Relaxed structures: amorphous Ge50Sb13Si7S30

A learned potential made each cell by melting and quenching, and DFT then relaxed it at 0 K.

A cell of the glass, with its volume free (Ge48S29Sb12Si7), relaxed in r2SCAN+rVV10:
96
Lattice="13.3092 0 0 0 13.3092 0 0 0 13.3092" pbc="T T T"
Ge 2.393 2.057 0.057
S 11.214 5.967 0.063
Sb 0.844 7.254 0.107
Ge 3.517 4.226 0.412
Ge 4.357 0.657 0.48
Ge 7.463 5.729 0.484
Ge 5.896 3.937 0.872
Sb 3.221 10.148 0.891
S 0.295 2.187 1.109
Ge 5.269 8.572 1.393
Sb 9.539 9.129 1.51
Ge 7.405 12.243 1.607
Ge 9.292 1.977 1.749
Ge 2.441 5.877 1.8
Ge 9.823 12.853 1.776
Ge 10.796 5.631 2.221
Ge 7.143 9.913 2.241
Ge 8.651 6.789 2.375
Ge 7 2.585 2.573
Ge 0.475 8.703 2.621
Sb 5.504 0.415 2.833
S 1.454 12.544 2.925
Ge 4.203 7.095 3.017
Ge 10.617 3.427 3.243
Ge 12.995 11.092 3.25
Ge 13.044 2.944 3.383
S 11.196 12.477 3.527
S 3.148 2.654 4.002
Sb 1.076 5.218 4.014
Sb 12.162 7.066 3.974
Ge 2.501 8.405 4.282
S 6.759 9.581 4.525
Ge 7.606 7.347 4.598
Ge 7.126 3.818 4.704
Ge 5.639 5.873 4.676
S 3.592 10.361 4.672
Si 1.996 11.752 4.82
S 8.068 12.883 4.773
S 0.005 1.621 5.298
Ge 9.608 4.299 5.444
S 10.095 10.116 5.462
S 0.192 10.876 5.497
Si 8.145 10.962 5.536
Si 2.187 1.856 5.625
Ge 5.636 12.971 5.621
S 9.971 2.076 6.224
Ge 6.072 2.156 6.214
Ge 1.688 6.864 6.234
S 2.77 13.169 6.243
S 8.486 7.189 6.679
S 12.389 4.633 7.02
Sb 4.239 6.017 6.963
Si 9.919 8.727 7.051
Ge 12.117 2.323 7.394
S 2.312 2.894 7.483
S 11.994 8.313 7.492
S 7.327 10.97 7.469
Ge 8.109 1.672 7.579
Ge 4.546 3.387 7.831
S 10.82 12.535 7.991
S 3.027 9.443 8.187
Ge 8.62 12.642 8.408
Sb 5.125 8.212 8.687
Sb 5.274 0.078 9.016
Si 12.57 5.341 8.993
S 9.368 9.256 9.062
S 8.241 3.127 9.328
S 0.865 6.735 9.332
Si 11.136 8.147 9.452
S 0.239 11.126 9.475
S 10.678 6.092 9.677
Ge 11.322 0.634 9.774
Ge 2.27 10.293 10.148
Ge 4.351 2.507 10.261
S 13.07 3.83 10.398
Ge 7.47 13.005 10.568
Ge 9.113 1.56 10.734
Ge 3.45 12.401 10.681
Sb 1.94 1.342 10.788
Ge 4.481 7.199 11.124
Ge 1.185 5.451 11.203
Si 12.44 10.773 11.232
S 10.633 11.967 11.246
Ge 3.585 4.869 11.328
S 11.962 8.703 11.351
Ge 2.697 8.679 12.055
Ge 9.323 5.126 12.23
Sb 8.314 9.212 12.192
Sb 6.14 2.11 12.298
Ge 12.241 1.83 12.487
Ge 7.039 11.569 12.541
Ge 6.286 7.585 12.745
Ge 4.607 11.811 12.72
Ge 9.877 2.76 12.799
S 13.229 11.334 13.132
Ge 11.477 12.878 13.219

A cell of the glass, with its volume free (Ge51S30Sb14Si7), relaxed in r2SCAN+rVV10:
102
Lattice="13.584 0 0 0 13.584 0 0 0 13.584" pbc="T T T"
Si 11.107 9.488 0.002
S 6.625 2.247 0.127
Ge 13.23 2.917 0.227
Ge 6.745 11.605 0.211
S 4.145 11.894 0.39
S 2.899 7.283 0.502
S 6.885 9.232 0.617
S 9.94 11.184 0.617
Ge 11.556 4.914 0.783
Si 8.382 3.28 0.967
Sb 13.295 12.386 1.194
Ge 3.917 0.392 1.43
S 12.261 8.804 1.706
Sb 9.653 1.098 1.752
S 7.54 4.998 1.951
S 3.63 4.233 2.232
Si 2.899 6.242 2.316
Sb 4.18 9.829 2.305
Ge 0.514 2.12 2.397
Ge 1.697 13.554 2.525
Sb 10.127 8.004 2.843
S 1.824 10.001 2.908
Ge 9.767 10.669 2.903
Ge 11.739 2.032 3.173
Sb 6.022 1.692 3.342
S 4.394 7.453 3.328
S 1.119 5.997 3.441
Ge 11.922 11.75 3.601
Ge 1.867 3.802 3.654
Sb 11.452 4.59 3.703
Ge 7.064 4.06 3.941
Ge 8.265 0.466 3.96
Ge 8.008 11.625 4.385
Ge 5.497 11.001 4.562
S 7.753 8.043 4.71
Ge 1.699 12.719 4.914
Ge 9.253 4.027 5.105
Sb 11.613 0.417 5.225
Sb 11.734 7.698 5.196
Ge 1.791 10.175 5.243
Ge 12.871 10.163 5.306
Ge 5.262 4.934 5.358
Ge 4.481 7.19 5.604
Ge 4.903 1.439 5.697
Ge 9.292 1.665 5.82
Ge 4.054 12.698 5.795
Ge 6.05 8.991 5.944
Sb 3.129 3.473 6.029
Sb 0.568 1.198 6.244
Ge 9.293 7.633 6.309
Ge 9.474 11.383 6.55
Ge 8.618 5.374 7.12
S 1.074 6.89 7.431
Ge 6.286 4.661 7.518
Ge 6.208 2.208 7.63
Sb 12.104 11.154 7.64
Ge 3.237 7.372 7.704
S 9.075 9.368 7.798
Ge 8.503 1.53 8.101
Ge 4.012 11.922 8.178
Ge 6.808 9.268 8.317
Ge 8.464 12.717 8.388
Ge 0.215 13.302 8.412
Ge 11.947 5.346 8.69
Ge 3.247 9.635 8.871
Ge 4.672 5.761 9.022
Ge 6.34 11.643 9.012
S 9.617 5.207 9.138
S 11.879 7.719 9.162
Si 0.362 7.873 9.178
S 0.995 9.914 9.242
Ge 2.597 0.06 9.295
Ge 4.472 1.783 9.326
S 1.466 3.692 9.546
Sb 12.116 1.038 10.06
Ge 9.504 2.914 10.078
Ge 5.915 7.568 10.099
Ge 3.625 3.894 10.287
Sb 10.184 12.468 10.451
S 7.294 3.478 10.661
S 1.404 6.983 10.908
S 5.519 0.5 10.96
S 12.169 4.811 11.027
Si 0.647 4.923 11.037
S 8.283 9.87 11.063
Sb 4.223 9.26 11.355
Ge 6.3 11.025 11.37
Ge 1.974 0.216 11.738
Si 7.117 1.67 11.706
S 7.161 6.671 11.735
S 8.911 0.518 11.975
S 12.424 10.032 12.02
Ge 2.537 11.424 12.296
Ge 13.236 0.716 12.522
Si 8.017 8.442 12.58
Ge 3.763 3.95 12.877
S 1.33 4.418 13.018
S 3.245 1.592 13.109
S 9.978 7.734 13.078
S 9.717 4.115 13.15
Ge 0.561 7.54 13.545
Ge 0.686 10.165 13.484

A cell of the glass, with its volume free (Ge49S30Sb12Si7), relaxed in r2SCAN+rVV10:
98
Lattice="13.4347 0 0 0 13.4347 0 0 0 13.4347" pbc="T T T"
Ge 8.672 9.208 0.247
Ge 7.917 0.711 0.41
Ge 0.278 13.383 0.398
Ge 6.296 12.188 0.543
Ge 10.74 8.033 0.74
Sb 4.825 8.106 0.654
S 4.038 4.505 0.819
Ge 7.81 5.231 1.067
Si 12.886 3.193 1.335
Ge 1.167 9.166 1.437
S 10.836 2.56 1.46
Ge 11.82 12.113 1.505
Sb 2.158 11.779 1.578
Ge 12.204 9.672 1.833
Ge 7.74 10.738 1.913
S 0.67 1.62 2.214
Ge 9.769 6.209 2.207
Ge 4.616 13.077 2.187
Ge 5.772 4.573 2.314
S 13.27 4.928 2.404
S 7.809 1.104 2.662
Ge 6.228 9.004 2.732
Ge 5.721 1.993 2.895
Ge 8.115 7.55 3.448
Sb 1.418 7.664 3.732
Sb 11.126 12.991 3.891
Ge 8.923 11.383 3.963
S 4.966 12.05 4.192
Ge 12.422 3.917 4.333
Ge 13.25 1.463 4.439
Ge 10.312 5.162 4.417
Sb 12.146 8.836 4.386
S 8.433 3.928 4.457
Sb 4.738 5.823 4.473
Ge 9.488 9.084 4.747
Sb 1.861 11.925 4.707
Ge 4.982 8.662 4.767
Ge 7.342 5.838 5.097
Ge 12.759 11.297 5.143
Ge 2.66 9.445 5.273
Ge 6.95 11.869 5.325
S 6.03 2.083 5.379
S 2.695 2.874 5.638
S 0.345 5.283 5.57
S 9.486 1.07 6.405
Ge 7.296 0.505 6.622
Ge 6.42 9.782 6.557
Si 4.305 1.967 6.658
Ge 10.551 6.35 6.667
Ge 8.647 8.636 7.035
S 3.184 6.133 7.101
S 3.951 13.353 7.307
Si 2.733 4.107 7.445
Si 13.176 5.167 7.622
Sb 8.027 6.131 7.601
Ge 12.34 11.072 7.562
S 11.264 4.385 7.79
Ge 2.776 9.391 7.777
Sb 1.425 0.082 8.042
Si 9.81 0.007 8.24
S 8.838 11.542 8.172
S 4.449 3.196 8.361
Ge 10.388 9.843 8.414
S 13.431 7.131 8.469
Ge 4.966 10.377 8.471
S 1.015 3.774 8.628
S 11.888 13.118 8.57
Ge 1.135 10.88 8.696
Ge 2.272 7.207 8.912
Ge 6.819 1.378 8.973
Ge 5.231 12.807 9.251
S 8.905 1.065 9.834
S 5.468 6.907 9.985
S 8.037 8.769 10.076
S 1.718 0.988 10.302
Ge 5.854 9.153 10.383
Ge 7.732 6.478 10.777
Ge 11.018 9.824 10.908
S 2.994 4.391 11.127
Ge 3.544 13.406 11.092
Ge 1.167 10.248 11.169
Ge 3.396 6.682 11.261
S 6.341 3.726 11.456
Sb 8.804 11.031 11.747
S 12.643 11.232 11.676
S 9.738 3.825 11.758
Sb 11.592 7.319 11.763
S 11.28 0.672 11.96
Si 4.429 3.515 12.408
Sb 0.917 7.822 12.43
Ge 2.992 11.404 12.403
Ge 5.171 10.294 12.582
S 13.123 3.454 12.68
S 4.053 1.434 12.822
Si 11.14 2.61 12.755
Ge 7.922 3.217 13.033
Ge 7.184 7.244 13.162
Ge 10.003 12.811 13.38

A cell of the glass, with its volume free (Ge51S30Sb14Si7), relaxed in r2SCAN+rVV10:
102
Lattice="13.683 0 0 0 13.683 0 0 0 13.683" pbc="T T T"
Sb 9.998 0.87 0.235
Ge 1.174 2.685 0.74
Ge 6.445 10.832 0.661
S 3.126 3.868 0.817
S 4.027 7.882 0.826
Ge 1.768 0.37 0.952
Ge 4.079 11.139 1.145
Si 5.85 6.765 1.15
Ge 0.338 10.51 1.164
Ge 4.152 13.636 1.243
S 7.705 3.75 1.314
S 7.811 7.564 1.333
Ge 7.651 1.543 1.383
Sb 11.55 7.2 1.515
Sb 0.678 6.662 1.752
S 12.946 3.101 1.892
Ge 10.017 11.037 2.133
Ge 0.276 12.68 2.341
Sb 11.32 13.337 2.497
Ge 7.66 11.46 2.802
S 5.252 5.917 2.963
Ge 1.149 9.03 2.953
Ge 9 3.813 3.308
Ge 7.297 0.152 3.43
Ge 4.858 0.276 3.519
Sb 3.756 9.818 3.582
Sb 10.734 9.015 3.764
S 8.823 6.139 3.894
Ge 13.477 3.099 4.142
Ge 0.508 5.52 4.15
Sb 4.031 2.604 4.396
Si 6.858 5.676 4.396
S 7.006 3.594 4.729
Ge 13.19 9.48 4.707
Ge 3.572 12.227 4.692
Ge 1.198 12.842 4.657
Ge 8.036 9.975 4.837
Ge 1.573 1.592 5.011
S 2.629 5.466 4.954
Ge 10.891 0.481 5.143
S 11.546 2.658 5.27
Ge 5.89 8.901 5.492
Ge 8.379 0.35 5.644
Ge 13.393 7.248 5.71
S 6.021 6.715 6.069
S 11.46 6.299 6.333
Ge 0.139 11.253 6.299
Ge 8.075 11.774 6.649
Ge 4.847 1.659 6.791
Si 1.991 5.423 6.986
Ge 11.971 12.732 6.986
Ge 4.136 12.98 6.972
S 0.263 4.227 7.327
Ge 1.155 2.191 7.387
Sb 7.397 2.172 7.396
S 1.19 7.34 7.427
S 5.015 9.483 7.514
Ge 5.888 11.538 7.987
S 3.648 5.028 8.214
Ge 10.002 11.823 8.227
Si 11.304 7.01 8.304
S 9.22 7.441 8.258
Ge 3.392 2.787 8.412
S 12.153 8.985 8.365
Sb 1.839 10.254 8.362
Ge 13.329 0.55 8.476
Sb 2.149 12.99 8.809
Ge 7.242 0.729 9.704
Sb 11.375 1.793 9.763
S 9.133 4.311 9.758
S 12.244 5.761 9.774
Si 8.504 6.342 9.914
S 6.475 6.754 9.881
Ge 10.414 9.997 9.915
S 7.707 10.242 9.91
Ge 9.564 13.538 9.985
Ge 13.52 9.774 10.181
Ge 5.779 12.467 10.354
S 12.329 11.549 10.659
Ge 4.033 2.419 10.754
Ge 3.571 13.657 10.994
Si 10.634 5.168 11.055
Ge 6.759 8.673 11.095
S 4.522 8.928 11.275
Sb 6.57 2.643 11.482
S 2.538 6.218 11.624
S 9.53 6.884 11.714
S 13.229 8.269 11.864
Ge 2.867 4.057 12.248
Sb 1.264 13.086 12.244
S 0.758 3.163 12.251
Ge 9.328 12.53 12.282
Ge 12.081 2.049 12.394
Si 4.201 7.177 12.489
Ge 6.88 12.454 12.592
S 11.169 4.18 12.791
S 5.783 5.786 12.921
Sb 2.209 10.49 12.997
Ge 7.792 9.077 13.347
Ge 5.973 0.861 13.412
Ge 9.979 10.395 13.403
Ge 12.185 9.305 13.591

A cell of the glass, with its volume free (Ge49S30Sb12Si7), relaxed in r2SCAN+rVV10:
98
Lattice="13.3456 0 0 0 13.3456 0 0 0 13.3456" pbc="T T T"
Ge 12.453 1.173 0.006
Ge 10.118 1.841 0.178
Sb 12.251 5.297 0.259
Ge 8.595 7.651 0.328
Ge 6.598 0.247 0.392
Ge 2.336 3.691 0.367
Ge 2.893 6.05 0.488
Ge 12.505 12.136 0.792
Ge 6.21 7.431 0.858
Ge 5.594 9.759 1.076
Ge 10.132 11.324 1.13
Ge 3.201 10.165 1.169
Ge 8.842 0.086 1.272
S 6.652 3.577 1.397
Si 8.497 4.598 1.545
Sb 0.199 3.035 1.663
S 12.855 8.972 1.732
Sb 2.901 12.755 1.809
S 10.196 3.362 1.876
Ge 12.091 6.919 2.38
Ge 9.742 7.567 2.487
Ge 5.273 0.595 2.6
Ge 2.735 6.66 2.996
Ge 9.288 9.919 3.025
Ge 0.399 12.561 2.976
S 2.657 9.111 3.173
Ge 6.828 10.255 3.168
S 8.606 5.813 3.33
Sb 5.443 6.519 3.276
Ge 0.511 10.071 3.494
Ge 5.892 2.98 3.625
Ge 8.597 0.246 3.723
S 3.314 3.635 3.98
S 13.179 6.048 4.17
Ge 6.491 12.435 4.192
Sb 11.086 12.94 4.328
S 8.331 2.293 4.638
Ge 5.88 8.709 4.816
Ge 10.344 10.525 5.12
S 11.746 3.328 5.261
S 2.987 11.535 5.277
S 1.22 1.139 5.394
Ge 12.488 9.457 5.543
Si 2.74 2.601 5.748
Ge 3.694 5.404 5.713
Si 12.483 7.12 5.887
S 7.548 8.174 6.277
S 10.567 6.453 6.447
S 4.244 1.233 6.489
S 5.863 4.537 6.493
Sb 3.589 9.418 6.512
Si 2.55 13.222 6.514
Ge 6.848 11.944 6.642
Sb 11.586 1.097 6.683
Ge 9.021 1.844 6.776
Ge 8.559 10.149 6.775
Si 11.034 4.401 6.904
S 2.207 4.126 7.034
S 0.53 6.994 7.54
S 9.096 3.892 7.633
Ge 12.681 10.148 7.95
Ge 7.589 0.434 8.151
Ge 5.197 10.918 8.161
S 12.411 3.972 8.546
Si 5.529 5 8.481
S 4.141 6.653 8.483
Ge 1.75 10.178 8.494
Ge 11.367 12.352 8.541
Ge 1.875 12.652 8.776
Si 12.948 5.916 9.182
Ge 9.105 10.186 9.212
Ge 11.211 8.87 9.441
Ge 5.773 1.294 9.647
S 4.523 3.372 9.605
Ge 4.142 12.748 9.588
S 7.142 5.363 9.807
S 11.092 6.659 9.915
Sb 6.527 9.498 9.977
Sb 9.141 12.869 10.203
Ge 13.17 12.89 10.195
Ge 4.554 7.702 10.46
S 2.675 9.17 10.474
S 1.241 5.725 10.556
Sb 9.394 2.511 11.072
S 12.883 1.585 11.15
Ge 5.938 4.198 11.432
S 12.039 9.266 11.551
S 3.999 12.096 11.735
Ge 6.928 1.859 11.797
Ge 13.324 11.111 12.036
Sb 9.267 9.956 12.37
Ge 4.899 6.222 12.489
Sb 6.642 11.17 12.459
Ge 2.364 0.195 12.595
Ge 0.916 6.805 12.572
Ge 1.651 9.303 12.594
S 3.61 2.251 12.734
S 8.784 5.474 12.915

A cell of the glass, with its volume free (Ge51S30Sb14Si7), relaxed in r2SCAN+rVV10:
102
Lattice="13.6263 0 0 0 13.6263 0 0 0 13.6263" pbc="T T T"
S 7.291 8.345 0.108
Ge 6.457 6.137 0.241
Si 3.135 7.404 0.179
S 3.719 9.44 0.211
Sb 10.516 4.999 0.393
Sb 5.839 12.536 0.378
S 13.076 10.268 0.574
Ge 7.581 2.403 0.756
Ge 8.553 12.274 0.924
Sb 5.043 1.627 0.995
S 1.226 7.16 1.096
S 4.487 6.174 1.337
Sb 10.784 9.581 1.35
Sb 11.76 2.349 1.526
Ge 8.049 4.719 1.519
Ge 9.388 0.944 1.691
Sb 2.02 12.423 1.942
Ge 0.508 9.05 2.171
Sb 12.895 13.219 2.552
S 13.03 5.533 2.93
S 2.033 10.311 3.188
Ge 6.616 11.072 3.202
S 8.893 7.86 3.583
S 5.672 8.943 3.644
Ge 12.066 8.988 3.614
Ge 5.789 0.908 3.746
Ge 11.989 3.671 3.869
Ge 8.136 4.489 4.066
Ge 9.231 0.671 4.156
Ge 11.848 11.427 4.332
Si 2.763 13.398 4.312
S 3.72 1.633 4.395
Si 0.739 5.777 4.549
S 2.184 7.362 4.601
Sb 9.144 11.62 4.601
S 1.987 4.107 4.807
Si 7.149 8.023 4.772
Ge 0.495 0.255 4.862
Ge 7.477 2.241 4.914
Ge 0.278 2.685 5.11
Ge 10.314 4.975 5.139
Ge 10.631 7.466 5.075
S 6.424 5.933 5.155
Ge 5.952 12.501 5.176
S 3.762 11.832 5.314
S 10.938 1.294 5.53
S 13.241 6.329 6.332
Ge 12.181 13.128 6.381
Si 1.347 7.553 6.567
S 7.499 9.051 6.603
S 0.743 9.542 6.92
Ge 10.019 12.02 7.215
Ge 7.908 2.579 7.297
S 13.331 2.972 7.255
Ge 9.518 8.179 7.271
S 4.206 9.381 7.329
Ge 6.18 5.76 7.585
Sb 10.006 4.133 7.657
Sb 6.008 12.779 7.855
Sb 4.044 1.348 8.058
S 2.323 6.52 8.162
Si 2.378 10.168 8.166
S 2.187 12.285 8.168
Ge 8.538 6.208 8.333
Sb 8.576 0.29 8.446
Ge 5.841 3.357 8.415
Ge 4.389 7.418 8.442
Ge 1.518 3.416 8.643
Ge 12.31 0.651 8.776
Ge 10.009 10.087 8.826
S 12.106 9.932 9.729
S 12.256 6.487 9.835
S 0.741 1.378 9.924
Ge 11.277 2.903 9.933
Ge 13.267 4.471 10.061
S 2.114 9.713 10.212
Sb 6.102 10.807 10.174
Ge 1.37 11.92 10.313
Ge 12.535 12.167 10.333
Ge 4.035 0.684 10.712
Ge 8.57 6.206 10.755
Ge 6.043 3.425 10.89
Ge 8.684 10.366 10.904
Ge 4.713 7.44 10.952
Ge 8.396 0.296 11.16
Ge 6.321 5.714 11.446
Ge 13.044 8.052 11.392
Ge 6.079 13.119 11.403
Ge 9.778 4.207 11.546
S 2.791 6.619 11.852
Si 0.16 2.009 11.951
Ge 8.065 2.556 11.971
S 11.729 1.446 12.131
Sb 3.854 2.874 12.142
Ge 9.017 8.184 12.081
Ge 2.681 12.815 12.24
S 0.27 4.104 12.253
Ge 9.655 12.197 12.308
Ge 5.487 9.361 12.43
Ge 12.081 12.725 12.731
S 1.367 0.932 13.279
Ge 11.114 7.57 13.251
